Relaxed surfaces of Hf7TiO16 (P-1)

Miller indices refer to the conventional cell with roughly a = 8.4 Å, b = 8.5 Å, c = 9.5 Å, alpha = 111.0°, beta = 107.6°, gamma = 105.0°. A slab's termination, or an adsorbate's site, needn't be the most stable one. Unless it was free, the lattice is the bulk crystal's, which may come from another functional.

A (11-3) slab with H2O added as an adsorbate (H2Hf42O97Ti6), relaxed in r2SCAN with the first 48 atoms held:
147
Lattice="13.3947 0 0 6.4745 12.971 0 0 0 23.884" pbc="T T F"
O 3.068 4.328 6.289
O 12.954 10.841 6.297
O 6.274 10.859 6.321
O 9.744 4.391 6.363
O 12.066 6.324 6.413
O 6.72 3.479 6.79
O 13.515 3.496 6.763
O 9.892 10.022 6.808
O 16.697 10.018 6.759
O 8.203 0.186 6.894
O 1.653 0.263 6.866
O 4.783 6.663 6.873
Hf 4.788 4.446 7.204
Hf 11.564 4.499 7.191
O 14.567 8.834 7.211
Hf 14.718 10.945 7.206
Hf 7.993 11.121 7.217
O 4.54 2.291 7.345
O 11.348 2.383 7.282
O 11.916 0.022 7.364
O 8.538 6.671 7.365
Hf 6.58 1.545 7.484
Hf 13.321 1.593 7.474
O 15.2 6.458 7.476
Hf 16.522 8.071 7.479
O 7.808 9.004 7.542
O 11.624 12.957 7.452
Hf 13.256 7.288 7.642
Ti 9.531 8.297 7.63
Hf 15.12 4.422 7.726
Hf 11.601 10.905 7.704
Ti 3.338 0.888 7.832
Hf 10.024 0.881 7.774
Hf 8.423 4.459 7.769
Hf 6.545 7.367 7.754
Hf 18.276 10.975 7.76
O 11.67 8.617 8.141
O 8.579 2.35 8.239
O 5.105 8.812 8.242
O 1.914 2.283 8.267
O 6.486 5.424 8.421
O 13.054 5.369 8.544
O 16.333 11.888 8.493
O 9.603 11.971 8.481
O 3.617 4.592 8.789
O 13.506 11.009 8.778
O 6.769 11.258 8.797
O 10.281 4.733 8.85
O 13.096 1.857 9.43
O 16.311 8.32 9.449
O 6.401 1.768 9.459
O 9.572 8.373 9.454
O 10.291 1.139 9.8
O 3.619 1.159 9.799
O 6.836 7.64 9.815
O 13.486 7.632 9.813
O 11.336 10.68 9.99
O 8.159 4.21 10.053
O 14.833 4.229 10.051
O 17.992 10.714 10.068
Hf 1.668 2.072 10.347
Hf 8.349 2.069 10.334
Hf 4.871 8.549 10.312
Hf 11.565 8.543 10.289
O 4.691 6.529 10.496
O 11.27 6.505 10.54
O 14.681 12.965 10.495
O 1.429 0.06 10.569
Hf 6.648 5.556 10.588
Hf 13.295 5.577 10.589
Ti 16.471 12.001 10.613
Hf 9.836 12.084 10.583
Ti 10.122 5.037 10.748
O 5.32 4.026 10.787
Hf 3.363 4.979 10.8
O 15.303 10.542 10.801
Hf 6.555 11.508 10.804
Hf 13.296 11.487 10.792
O 11.935 4.084 10.903
O 8.515 10.537 10.894
Hf 11.787 2.002 11.013
Hf 5.114 2.051 11.131
Hf 8.323 8.502 11.086
Hf 15.001 8.503 11.058
O 8.58 6.334 11.348
O 18.466 12.859 11.327
O 15.243 6.394 11.374
O 11.762 12.843 11.414
O 9.859 2.939 11.548
O 13.078 9.419 11.544
O 3.152 2.918 11.605
O 6.365 9.416 11.587
O 7.074 2.211 11.941
O 13.724 2.278 11.924
O 10.276 8.73 11.949
O 17.016 8.684 11.956
O 16.346 12.284 12.518
O 6.384 5.824 12.606
O 13.05 6.14 12.578
O 9.581 12.552 12.611
O 3.638 5.152 12.839
O 13.581 11.629 12.83
O 10.286 5.191 12.865
O 6.738 11.637 12.965
O 11.575 1.732 13.127
O 8.068 8.229 13.169
O 14.885 8.413 13.182
O 4.921 2.003 13.295
Hf 10.168 3.218 13.562
Hf 8.277 6.046 13.621
Hf 14.951 6.194 13.643
Hf 6.649 9.689 13.639
Hf 18.211 12.59 13.602
Ti 3.281 3.293 13.68
Hf 13.329 9.738 13.704
Hf 11.474 12.649 13.689
O 14.878 4.14 13.771
Ti 16.996 8.825 13.761
Hf 13.526 2.531 13.879
Hf 10.044 8.99 13.916
O 11.39 10.622 13.897
O 8.904 1.619 14.049
Hf 7.029 2.342 13.971
O 8.294 4.022 13.959
O 5.361 8.088 13.991
O 18.06 10.411 13.969
O 2.136 1.825 14.131
Hf 5.062 6.011 14.162
Hf 11.852 6.135 14.158
O 11.989 8.241 14.209
Hf 15.108 12.441 14.183
Hf 8.405 12.638 14.197
O 11.931 3.916 14.469
O 8.42 10.399 14.515
O 6.716 0.443 14.625
O 13.388 0.589 14.603
O 9.851 7.027 14.623
O 16.619 7.11 14.561
O 14.699 10.571 14.873
O 4.262 4.157 14.968
O 16.903 12.617 15.029
O 6.844 5.964 15.083
O 13.62 6.227 15.063
O 10.134 12.746 15.114
O 6.456 3.343 15.823
H 5.46 3.526 15.752
H 6.813 4.269 15.793

A (11-3) slab with H2O added as an adsorbate (H2Hf42O97Ti6), relaxed in r2SCAN with the first 48 atoms held:
147
Lattice="13.3947 0 0 6.4745 12.971 0 0 0 23.884" pbc="T T F"
O 3.068 4.328 6.289
O 12.954 10.841 6.297
O 6.274 10.859 6.321
O 9.744 4.391 6.363
O 12.066 6.324 6.413
O 6.72 3.479 6.79
O 13.515 3.496 6.763
O 9.892 10.022 6.808
O 16.697 10.018 6.759
O 8.203 0.186 6.894
O 1.653 0.263 6.866
O 4.783 6.663 6.873
Hf 4.788 4.446 7.204
Hf 11.564 4.499 7.191
O 14.567 8.834 7.211
Hf 14.718 10.945 7.206
Hf 7.993 11.121 7.217
O 4.54 2.291 7.345
O 11.348 2.383 7.282
O 11.916 0.022 7.364
O 8.538 6.671 7.365
Hf 6.58 1.545 7.484
Hf 13.321 1.593 7.474
O 15.2 6.458 7.476
Hf 16.522 8.071 7.479
O 7.808 9.004 7.542
O 11.624 12.957 7.452
Hf 13.256 7.288 7.642
Ti 9.531 8.297 7.63
Hf 15.12 4.422 7.726
Hf 11.601 10.905 7.704
Ti 3.338 0.888 7.832
Hf 10.024 0.881 7.774
Hf 8.423 4.459 7.769
Hf 6.545 7.367 7.754
Hf 18.276 10.975 7.76
O 11.67 8.617 8.141
O 8.579 2.35 8.239
O 5.105 8.812 8.242
O 1.914 2.283 8.267
O 6.486 5.424 8.421
O 13.054 5.369 8.544
O 16.333 11.888 8.493
O 9.603 11.971 8.481
O 3.617 4.592 8.789
O 13.506 11.009 8.778
O 6.769 11.258 8.797
O 10.281 4.733 8.85
O 13.096 1.853 9.433
O 16.314 8.311 9.447
O 6.404 1.76 9.459
O 9.574 8.368 9.452
O 10.293 1.141 9.801
O 3.616 1.162 9.8
O 6.834 7.635 9.816
O 13.485 7.627 9.812
O 11.337 10.675 9.985
O 8.159 4.205 10.055
O 14.836 4.227 10.053
O 17.993 10.717 10.065
Hf 1.663 2.071 10.345
Hf 8.351 2.067 10.339
Hf 11.566 8.539 10.287
Hf 4.872 8.551 10.313
O 4.698 6.531 10.526
O 14.684 12.964 10.503
O 1.432 0.061 10.575
Hf 6.654 5.551 10.593
Hf 13.294 5.572 10.589
O 11.271 6.502 10.551
Ti 16.47 11.994 10.611
Hf 9.836 12.079 10.58
O 5.313 4.02 10.777
Hf 3.367 4.982 10.804
Ti 10.117 5.036 10.753
O 15.3 10.541 10.789
Hf 6.557 11.508 10.803
Hf 13.297 11.482 10.787
O 11.93 4.08 10.897
O 8.517 10.535 10.885
Hf 11.783 2.002 11.023
Hf 5.118 2.046 11.125
Hf 8.326 8.498 11.084
Hf 15.002 8.5 11.056
O 8.582 6.336 11.341
O 18.473 12.862 11.334
O 15.245 6.394 11.371
O 11.764 12.835 11.404
O 13.081 9.415 11.54
O 3.15 2.918 11.616
O 9.853 2.932 11.564
O 6.369 9.422 11.58
O 7.069 2.212 11.944
O 13.725 2.29 11.93
O 10.28 8.733 11.944
O 17.004 8.712 11.942
O 16.358 12.259 12.519
O 6.4 5.738 12.619
O 13.061 6.106 12.584
O 9.588 12.528 12.61
O 13.58 11.62 12.825
O 3.611 5.145 12.854
O 10.272 5.169 12.876
O 6.744 11.634 12.964
O 11.574 1.732 13.138
O 8.076 8.229 13.163
O 14.886 8.398 13.18
O 4.915 1.969 13.274
Hf 10.156 3.216 13.583
Ti 3.291 3.279 13.646
Hf 14.969 6.189 13.645
Hf 6.655 9.69 13.635
Hf 18.215 12.587 13.606
Hf 8.269 6.049 13.655
Hf 13.334 9.727 13.701
Hf 11.491 12.637 13.67
O 14.899 4.128 13.819
Ti 17.011 8.817 13.753
Hf 13.531 2.527 13.886
O 5.357 8.081 13.893
Hf 10.053 8.981 13.913
O 11.397 10.611 13.904
O 8.893 1.606 14.027
Hf 7.027 2.344 13.982
O 18.075 10.406 13.997
O 2.156 1.819 14.111
O 8.276 4.016 14.064
Hf 5.102 6.006 14.178
Hf 11.862 6.122 14.162
O 12.002 8.228 14.193
Hf 15.111 12.429 14.175
Hf 8.421 12.624 14.198
O 11.932 3.907 14.481
O 8.429 10.398 14.517
O 6.727 0.421 14.619
O 13.405 0.588 14.605
O 9.871 7.027 14.623
O 16.638 7.109 14.57
O 4.394 4.122 14.926
O 14.695 10.565 14.874
O 16.902 12.623 15.027
O 6.86 6.13 15.068
O 13.63 6.225 15.064
O 10.156 12.755 15.11
H 5.312 3.415 15.661
O 6.173 2.831 15.93
H 5.875 2.042 16.398

A (11-3) slab with H2O added as an adsorbate (H2Hf42O97Ti6), relaxed in r2SCAN with the first 48 atoms held:
147
Lattice="13.3947 0 0 6.4745 12.971 0 0 0 23.884" pbc="T T F"
O 3.068 4.328 6.289
O 12.954 10.841 6.297
O 6.274 10.859 6.321
O 9.744 4.391 6.363
O 12.066 6.324 6.413
O 6.72 3.479 6.79
O 13.515 3.496 6.763
O 9.892 10.022 6.808
O 16.697 10.018 6.759
O 8.203 0.186 6.894
O 1.653 0.263 6.866
O 4.783 6.663 6.873
Hf 4.788 4.446 7.204
Hf 11.564 4.499 7.191
O 14.567 8.834 7.211
Hf 14.718 10.945 7.206
Hf 7.993 11.121 7.217
O 4.54 2.291 7.345
O 11.348 2.383 7.282
O 11.916 0.022 7.364
O 8.538 6.671 7.365
Hf 6.58 1.545 7.484
Hf 13.321 1.593 7.474
O 15.2 6.458 7.476
Hf 16.522 8.071 7.479
O 7.808 9.004 7.542
O 11.624 12.957 7.452
Hf 13.256 7.288 7.642
Ti 9.531 8.297 7.63
Hf 15.12 4.422 7.726
Hf 11.601 10.905 7.704
Ti 3.338 0.888 7.832
Hf 10.024 0.881 7.774
Hf 8.423 4.459 7.769
Hf 6.545 7.367 7.754
Hf 18.276 10.975 7.76
O 11.67 8.617 8.141
O 8.579 2.35 8.239
O 5.105 8.812 8.242
O 1.914 2.283 8.267
O 6.486 5.424 8.421
O 13.054 5.369 8.544
O 16.333 11.888 8.493
O 9.603 11.971 8.481
O 3.617 4.592 8.789
O 13.506 11.009 8.778
O 6.769 11.258 8.797
O 10.281 4.733 8.85
O 6.418 1.771 9.45
O 13.088 1.853 9.442
O 16.302 8.305 9.439
O 9.574 8.363 9.45
O 3.598 1.167 9.785
O 10.301 1.154 9.807
O 6.847 7.605 9.809
O 13.491 7.618 9.825
O 8.164 4.205 10.05
O 14.839 4.24 10.048
O 11.337 10.659 9.975
O 17.989 10.736 10.069
Hf 1.629 2.055 10.34
Hf 8.365 2.071 10.343
Hf 4.89 8.561 10.319
Hf 11.572 8.552 10.289
O 8.202 0.01 10.485
O 1.426 0.06 10.601
Hf 6.661 5.546 10.585
Hf 13.307 5.58 10.596
O 4.708 6.526 10.561
O 11.284 6.498 10.562
Ti 16.465 11.999 10.627
Hf 9.841 12.074 10.57
Ti 10.161 5.026 10.726
O 5.301 4.019 10.776
Hf 3.369 4.991 10.795
O 15.304 10.559 10.802
Hf 6.555 11.469 10.838
Hf 13.301 11.482 10.784
O 11.918 4.08 10.883
O 8.53 10.543 10.871
Hf 5.105 2.022 11.042
Hf 11.774 1.992 11.057
Hf 8.304 8.535 11.083
Hf 15.016 8.511 11.076
O 8.606 6.339 11.347
O 11.776 12.829 11.328
O 15.26 6.394 11.41
O 18.499 12.864 11.371
O 6.378 9.42 11.529
O 13.102 9.431 11.55
O 3.134 2.922 11.599
O 9.843 2.922 11.597
O 13.717 2.332 11.94
O 10.29 8.737 11.925
O 16.973 8.727 11.874
O 7.05 2.26 11.952
O 16.333 12.342 12.518
O 6.481 5.682 12.627
O 13.083 6.062 12.608
O 9.611 12.529 12.579
O 13.586 11.695 12.826
O 3.622 5.081 12.885
O 10.274 5.171 12.886
O 6.719 11.566 13.044
O 4.835 1.831 13.12
O 11.558 1.737 13.165
O 8.102 8.228 13.154
O 14.939 8.433 13.242
Ti 3.387 3.171 13.548
Hf 8.43 6.076 13.508
Hf 10.115 3.202 13.626
O 5.365 7.955 13.616
Hf 18.208 12.573 13.607
Hf 14.994 6.158 13.681
Ti 17.093 8.735 13.692
Hf 13.367 9.779 13.743
Hf 11.501 12.651 13.653
Hf 6.68 9.618 13.845
Hf 6.819 2.522 13.916
Hf 13.548 2.544 13.902
O 14.976 4.111 13.905
Hf 10.101 9.013 13.89
O 11.433 10.615 13.854
O 18.001 10.334 13.964
O 8.788 1.728 14.118
O 2.211 1.814 14.058
O 8.228 4.115 14.094
Hf 5.126 5.905 14.097
Hf 11.897 6.13 14.194
O 12.052 8.24 14.208
Hf 8.441 12.584 14.162
Hf 15.053 12.567 14.188
O 8.599 10.442 14.426
O 5.094 3.846 14.547
O 11.927 3.91 14.495
O 6.627 0.616 14.608
O 13.434 0.61 14.58
O 9.91 7.035 14.615
O 16.717 6.988 14.579
O 14.512 10.768 14.985
O 16.875 12.653 15.008
O 13.654 6.219 15.097
O 6.928 6.306 15.135
O 10.166 12.746 15.084
H 6.918 7.199 15.551
O 6.634 8.979 15.755
H 7.188 9.373 16.432

A (11-3) slab with NH3 added as an adsorbate (H3Hf42NO96Ti6), relaxed in r2SCAN with the first 48 atoms held:
148
Lattice="13.3947 0 0 6.4745 12.971 0 0 0 23.884" pbc="T T F"
O 3.068 4.328 6.289
O 12.954 10.841 6.297
O 6.274 10.859 6.321
O 9.744 4.391 6.363
O 12.066 6.324 6.413
O 6.72 3.479 6.79
O 13.515 3.496 6.763
O 9.892 10.022 6.808
O 16.697 10.018 6.759
O 8.203 0.186 6.894
O 1.653 0.263 6.866
O 4.783 6.663 6.873
Hf 4.788 4.446 7.204
Hf 11.564 4.499 7.191
O 14.567 8.834 7.211
Hf 14.718 10.945 7.206
Hf 7.993 11.121 7.217
O 4.54 2.291 7.345
O 11.348 2.383 7.282
O 11.916 0.022 7.364
O 8.538 6.671 7.365
Hf 6.58 1.545 7.484
Hf 13.321 1.593 7.474
O 15.2 6.458 7.476
Hf 16.522 8.071 7.479
O 7.808 9.004 7.542
O 11.624 12.957 7.452
Hf 13.256 7.288 7.642
Ti 9.531 8.297 7.63
Hf 15.12 4.422 7.726
Hf 11.601 10.905 7.704
Ti 3.338 0.888 7.832
Hf 10.024 0.881 7.774
Hf 8.423 4.459 7.769
Hf 6.545 7.367 7.754
Hf 18.276 10.975 7.76
O 11.67 8.617 8.141
O 8.579 2.35 8.239
O 5.105 8.812 8.242
O 1.914 2.283 8.267
O 6.486 5.424 8.421
O 13.054 5.369 8.544
O 16.333 11.888 8.493
O 9.603 11.971 8.481
O 3.617 4.592 8.789
O 13.506 11.009 8.778
O 6.769 11.258 8.797
O 10.281 4.733 8.85
O 6.417 1.772 9.45
O 13.088 1.853 9.442
O 16.3 8.308 9.438
O 9.572 8.364 9.451
O 3.598 1.168 9.785
O 10.301 1.155 9.806
O 6.848 7.604 9.808
O 13.491 7.618 9.826
O 14.84 4.24 10.048
O 11.337 10.66 9.976
O 8.163 4.206 10.05
O 17.988 10.737 10.069
Hf 1.629 2.055 10.34
Hf 8.365 2.071 10.343
Hf 4.893 8.561 10.314
Hf 11.571 8.553 10.289
O 8.201 0.01 10.482
O 1.425 0.06 10.6
Hf 6.661 5.548 10.584
Hf 13.307 5.58 10.596
O 4.709 6.525 10.552
O 11.284 6.499 10.561
Ti 16.467 12.002 10.629
Hf 9.84 12.074 10.571
Ti 10.162 5.027 10.727
O 5.303 4.02 10.782
Hf 3.37 4.993 10.795
O 15.308 10.559 10.81
Hf 6.553 11.468 10.839
Hf 13.301 11.483 10.785
O 11.918 4.081 10.883
O 8.529 10.544 10.874
Hf 5.105 2.022 11.043
Hf 11.774 1.993 11.057
Hf 8.301 8.536 11.087
Hf 15.016 8.51 11.073
O 8.606 6.34 11.347
O 11.775 12.829 11.33
O 15.261 6.394 11.41
O 18.496 12.863 11.371
O 6.374 9.419 11.522
O 13.103 9.432 11.549
O 3.134 2.924 11.6
O 9.842 2.922 11.597
O 13.718 2.332 11.94
O 10.288 8.736 11.925
O 16.981 8.707 11.872
O 7.05 2.257 11.953
O 16.33 12.355 12.518
O 6.476 5.707 12.625
O 13.085 6.063 12.608
O 9.608 12.53 12.582
O 13.587 11.698 12.827
O 3.625 5.087 12.886
O 10.276 5.171 12.884
O 6.719 11.575 13.045
O 4.834 1.833 13.122
O 11.558 1.74 13.164
O 8.1 8.228 13.161
O 14.943 8.437 13.24
Ti 3.387 3.172 13.547
Hf 8.434 6.081 13.506
Hf 10.114 3.204 13.625
Hf 18.206 12.576 13.61
Hf 14.998 6.159 13.681
O 5.368 7.974 13.674
Ti 17.085 8.745 13.686
Hf 13.368 9.781 13.741
Hf 11.499 12.652 13.654
Hf 6.819 2.524 13.917
Hf 13.548 2.546 13.902
O 14.979 4.112 13.904
Hf 10.104 9.012 13.889
Hf 6.687 9.634 13.861
O 17.981 10.345 13.941
O 11.436 10.616 13.854
O 8.788 1.732 14.125
O 2.214 1.815 14.058
O 8.223 4.119 14.083
Hf 5.129 5.911 14.098
Hf 11.9 6.131 14.194
O 12.057 8.241 14.209
Hf 8.439 12.583 14.166
Hf 15.053 12.571 14.188
O 8.609 10.434 14.417
O 5.101 3.851 14.547
O 11.928 3.912 14.496
O 6.626 0.616 14.609
O 13.435 0.617 14.582
O 9.916 7.032 14.614
O 16.715 6.99 14.584
O 14.517 10.767 14.984
O 16.873 12.656 15.012
O 13.658 6.218 15.098
O 6.937 6.313 15.14
O 10.165 12.743 15.087
H 6.962 7.21 15.554
N 6.631 9.169 15.894
H 5.792 8.989 16.433
H 7.332 9.523 16.532

A (11-3) slab with NH3 added as an adsorbate (H3Hf42NO96Ti6), relaxed in r2SCAN with the first 48 atoms held:
148
Lattice="13.3947 0 0 6.4745 12.971 0 0 0 23.884" pbc="T T F"
O 3.068 4.328 6.289
O 12.954 10.841 6.297
O 6.274 10.859 6.321
O 9.744 4.391 6.363
O 12.066 6.324 6.413
O 6.72 3.479 6.79
O 13.515 3.496 6.763
O 9.892 10.022 6.808
O 16.697 10.018 6.759
O 8.203 0.186 6.894
O 1.653 0.263 6.866
O 4.783 6.663 6.873
Hf 4.788 4.446 7.204
Hf 11.564 4.499 7.191
O 14.567 8.834 7.211
Hf 14.718 10.945 7.206
Hf 7.993 11.121 7.217
O 4.54 2.291 7.345
O 11.348 2.383 7.282
O 11.916 0.022 7.364
O 8.538 6.671 7.365
Hf 6.58 1.545 7.484
Hf 13.321 1.593 7.474
O 15.2 6.458 7.476
Hf 16.522 8.071 7.479
O 7.808 9.004 7.542
O 11.624 12.957 7.452
Hf 13.256 7.288 7.642
Ti 9.531 8.297 7.63
Hf 15.12 4.422 7.726
Hf 11.601 10.905 7.704
Ti 3.338 0.888 7.832
Hf 10.024 0.881 7.774
Hf 8.423 4.459 7.769
Hf 6.545 7.367 7.754
Hf 18.276 10.975 7.76
O 11.67 8.617 8.141
O 8.579 2.35 8.239
O 5.105 8.812 8.242
O 1.914 2.283 8.267
O 6.486 5.424 8.421
O 13.054 5.369 8.544
O 16.333 11.888 8.493
O 9.603 11.971 8.481
O 3.617 4.592 8.789
O 13.506 11.009 8.778
O 6.769 11.258 8.797
O 10.281 4.733 8.85
O 6.412 1.762 9.449
O 13.087 1.859 9.438
O 16.314 8.314 9.451
O 9.58 8.362 9.452
O 3.594 1.163 9.787
O 10.289 1.162 9.799
O 6.844 7.631 9.817
O 13.5 7.621 9.834
O 11.335 10.658 9.975
O 8.153 4.199 10.052
O 14.843 4.239 10.055
O 17.997 10.714 10.069
Hf 1.632 2.066 10.339
Hf 8.358 2.074 10.339
Hf 4.887 8.551 10.31
Hf 11.568 8.55 10.312
O 8.207 0.002 10.487
O 4.7 6.524 10.52
O 1.417 0.065 10.573
Hf 6.666 5.557 10.579
Hf 13.304 5.578 10.593
O 11.287 6.497 10.564
Ti 16.47 12.015 10.63
Hf 9.83 12.06 10.571
O 5.311 4.02 10.803
Hf 3.376 4.993 10.812
Ti 10.139 5.044 10.755
O 15.32 10.553 10.819
Hf 6.542 11.505 10.803
Hf 13.301 11.48 10.783
O 11.922 4.081 10.89
O 8.509 10.536 10.874
Hf 5.097 2.019 11.045
Hf 11.766 2.01 11.044
Hf 8.366 8.505 11.106
Hf 15.025 8.507 11.083
O 8.605 6.337 11.336
O 11.755 12.814 11.336
O 18.437 12.859 11.325
O 15.272 6.399 11.409
O 13.111 9.434 11.546
O 3.136 2.92 11.602
O 9.835 2.917 11.587
O 6.381 9.418 11.576
O 7.036 2.224 11.949
O 13.714 2.31 11.942
O 10.299 8.723 11.948
O 17.025 8.685 11.934
O 16.312 12.334 12.534
O 6.434 5.807 12.591
O 13.1 6.05 12.601
O 9.572 12.5 12.59
O 13.563 11.699 12.827
O 3.601 5.083 12.909
O 10.272 5.158 12.888
O 6.7 11.647 12.95
O 11.545 1.73 13.149
O 4.813 1.801 13.12
O 8.117 8.258 13.193
O 14.938 8.441 13.239
Ti 3.392 3.192 13.556
Hf 10.098 3.198 13.611
Hf 8.331 6.08 13.626
Hf 6.642 9.698 13.626
Hf 11.477 12.627 13.636
Hf 18.163 12.597 13.612
Hf 15.005 6.143 13.675
Ti 17.064 8.751 13.749
Hf 13.339 9.762 13.717
O 11.408 10.599 13.814
Hf 6.799 2.49 13.911
Hf 13.544 2.537 13.904
O 14.971 4.094 13.918
O 5.395 8.052 13.866
O 8.206 4.061 14.012
Hf 10.075 8.979 14.024
O 18.044 10.385 14.01
O 8.77 1.7 14.125
O 2.2 1.796 14.081
Hf 5.216 5.934 14.171
Hf 11.89 6.104 14.172
O 12.051 8.217 14.189
Hf 8.396 12.604 14.17
Hf 15.023 12.556 14.194
O 5.082 3.818 14.526
O 11.923 3.892 14.495
O 8.341 10.44 14.54
O 6.595 0.583 14.623
O 13.4 0.604 14.601
O 9.918 6.999 14.65
O 16.704 7.028 14.582
O 14.485 10.74 14.982
O 16.846 12.652 15.025
O 6.935 6.19 15.072
O 13.651 6.201 15.088
O 10.133 12.647 15.104
H 10.394 10.667 16.213
N 10.374 9.645 16.263
H 11.239 9.334 16.692
H 9.614 9.383 16.882

A (11-3) slab with NH3 added as an adsorbate (H3Hf42NO96Ti6), relaxed in r2SCAN with the first 48 atoms held:
148
Lattice="13.3947 0 0 6.4745 12.971 0 0 0 23.884" pbc="T T F"
O 3.068 4.328 6.289
O 12.954 10.841 6.297
O 6.274 10.859 6.321
O 9.744 4.391 6.363
O 12.066 6.324 6.413
O 6.72 3.479 6.79
O 13.515 3.496 6.763
O 9.892 10.022 6.808
O 16.697 10.018 6.759
O 8.203 0.186 6.894
O 1.653 0.263 6.866
O 4.783 6.663 6.873
Hf 4.788 4.446 7.204
Hf 11.564 4.499 7.191
O 14.567 8.834 7.211
Hf 14.718 10.945 7.206
Hf 7.993 11.121 7.217
O 4.54 2.291 7.345
O 11.348 2.383 7.282
O 11.916 0.022 7.364
O 8.538 6.671 7.365
Hf 6.58 1.545 7.484
Hf 13.321 1.593 7.474
O 15.2 6.458 7.476
Hf 16.522 8.071 7.479
O 7.808 9.004 7.542
O 11.624 12.957 7.452
Hf 13.256 7.288 7.642
Ti 9.531 8.297 7.63
Hf 15.12 4.422 7.726
Hf 11.601 10.905 7.704
Ti 3.338 0.888 7.832
Hf 10.024 0.881 7.774
Hf 8.423 4.459 7.769
Hf 6.545 7.367 7.754
Hf 18.276 10.975 7.76
O 11.67 8.617 8.141
O 8.579 2.35 8.239
O 5.105 8.812 8.242
O 1.914 2.283 8.267
O 6.486 5.424 8.421
O 13.054 5.369 8.544
O 16.333 11.888 8.493
O 9.603 11.971 8.481
O 3.617 4.592 8.789
O 13.506 11.009 8.778
O 6.769 11.258 8.797
O 10.281 4.733 8.85
O 6.419 1.76 9.449
O 13.09 1.851 9.441
O 16.306 8.304 9.442
O 9.577 8.358 9.45
O 3.596 1.161 9.786
O 10.298 1.154 9.805
O 6.841 7.617 9.811
O 13.492 7.618 9.825
O 8.162 4.2 10.049
O 11.336 10.655 9.973
O 14.84 4.237 10.053
O 17.993 10.728 10.065
Hf 1.632 2.059 10.341
Hf 8.365 2.071 10.342
Hf 11.575 8.546 10.287
Hf 4.884 8.556 10.317
O 8.208 0.005 10.499
O 1.425 0.06 10.601
Hf 6.666 5.545 10.581
Hf 13.303 5.574 10.597
O 4.707 6.527 10.558
O 11.285 6.499 10.57
Ti 16.466 11.999 10.627
Hf 9.838 12.064 10.569
Ti 10.14 5.037 10.747
O 5.304 4.014 10.775
Hf 3.373 4.99 10.806
O 15.304 10.555 10.799
Hf 6.551 11.482 10.821
Hf 13.301 11.478 10.784
O 11.918 4.08 10.888
O 8.52 10.533 10.866
Hf 5.103 2.019 11.043
Hf 11.772 2.001 11.052
Hf 8.316 8.511 11.083
Hf 15.015 8.506 11.078
O 8.603 6.34 11.342
O 11.771 12.817 11.33
O 15.264 6.397 11.409
O 18.48 12.859 11.358
O 3.139 2.919 11.598
O 9.841 2.922 11.593
O 6.375 9.422 11.556
O 13.102 9.429 11.551
O 7.046 2.25 11.948
O 13.716 2.327 11.94
O 10.289 8.736 11.925
O 16.979 8.739 11.884
O 16.335 12.308 12.531
O 6.471 5.682 12.603
O 13.096 6.039 12.611
O 9.607 12.491 12.585
O 13.572 11.686 12.833
O 3.6 5.077 12.899
O 10.264 5.164 12.901
O 6.711 11.587 13.014
O 4.83 1.808 13.116
O 11.556 1.726 13.16
O 8.099 8.237 13.161
O 14.936 8.425 13.238
Ti 3.395 3.187 13.551
Hf 10.111 3.201 13.621
Hf 8.348 6.071 13.609
O 5.368 7.98 13.637
Hf 18.196 12.585 13.611
Hf 15.005 6.147 13.685
Ti 17.083 8.729 13.702
Hf 6.672 9.652 13.74
Hf 13.361 9.766 13.74
Hf 11.499 12.639 13.652
Hf 6.818 2.498 13.913
Hf 13.553 2.536 13.904
O 14.978 4.098 13.938
Hf 10.098 8.994 13.889
O 11.425 10.602 13.883
O 2.202 1.796 14.044
O 18.035 10.329 14.036
O 8.787 1.696 14.091
O 8.231 4.07 14.098
Hf 5.201 5.911 14.138
Hf 11.892 6.113 14.185
O 12.048 8.224 14.182
Hf 8.439 12.602 14.166
Hf 15.05 12.552 14.188
O 5.079 3.818 14.533
O 11.929 3.897 14.498
O 8.534 10.417 14.462
O 6.623 0.595 14.619
O 13.423 0.6 14.595
O 9.907 7.041 14.634
O 16.722 7.016 14.595
O 14.521 10.742 14.983
O 16.871 12.648 15.021
O 13.652 6.213 15.094
O 6.91 6.27 15.071
O 10.158 12.734 15.091
H 6.815 7.928 15.865
N 6.631 8.947 15.955
H 5.752 9.058 16.449
H 7.359 9.36 16.526
